Relaxed structures: Fm-3m Xe(110) on C2/m SrBi2O4(100)

1 cell of Xe(110) on 1 of SrBi2O4(100), with [1-10] along [010]; the film is strained by +0.2% and −1.4% in the plane and +1.2% along its normal. The learned potential PET-MAD placed the film on the substrate, for up to three pairs of terminations. DFT then relaxed up to 6 Å on each side of the interface, with the rest of the substrate held and the rest of the film rigid, and the same atoms of each slab alone.

The interface (Bi8O16Sr4Xe9), relaxed in r2SCAN+rVV10:
37
Lattice="4.3374 0 0 0 6.0357 0 0 0 50.4" pbc="T T F"
Bi 2.169 3.102 6.595
O 0.003 3.734 6.893
O 2.171 5.21 6.94
Bi 4.337 5.894 7.021
O 2.171 2.382 8.49
O 0.001 5.843 9.034
Sr 0.001 3.428 9.654
Sr 2.17 0.557 10.176
O 2.169 4.189 10.804
O 0 1.597 11.343
Bi 2.169 4.112 12.818
O 2.169 0.244 12.971
O 0 4.797 12.965
Bi 0 0.891 13.258
Bi 0 3.786 16.146
O 2.169 4.433 16.433
O 0 5.916 16.439
Bi 2.169 0.565 16.586
O 0 3.08 18.06
O 2.169 0.503 18.598
Sr 2.169 4.124 19.216
Sr 0 1.254 19.758
O 0.001 4.867 20.341
O 2.169 2.318 20.955
Bi 0.001 4.796 22.345
O 2.169 5.485 22.399
O 0.001 0.922 22.506
Bi 2.169 1.537 22.826
Xe 2.207 4.872 26.042
Xe 0.044 1.861 28.168
Xe 2.218 4.885 30.41
Xe 0.053 1.87 32.604
Xe 2.222 4.888 34.794
Xe 0.053 1.87 36.985
Xe 2.216 4.899 39.233
Xe 0.038 1.881 41.448
Xe 2.194 4.876 43.751

The strained slab of Fm-3m Xe(110) alone (Xe9), relaxed in r2SCAN+rVV10:
9
Lattice="4.3374 0 0 0 6.0357 0 0 0 32" pbc="T T F"
Xe 2.196 4.893 7.05
Xe 0.031 1.867 9.334
Xe 2.206 4.891 11.549
Xe 0.056 1.873 13.804
Xe 2.225 4.891 15.994
Xe 0.056 1.873 18.185
Xe 2.219 4.902 20.433
Xe 0.041 1.883 22.648
Xe 2.197 4.879 24.951
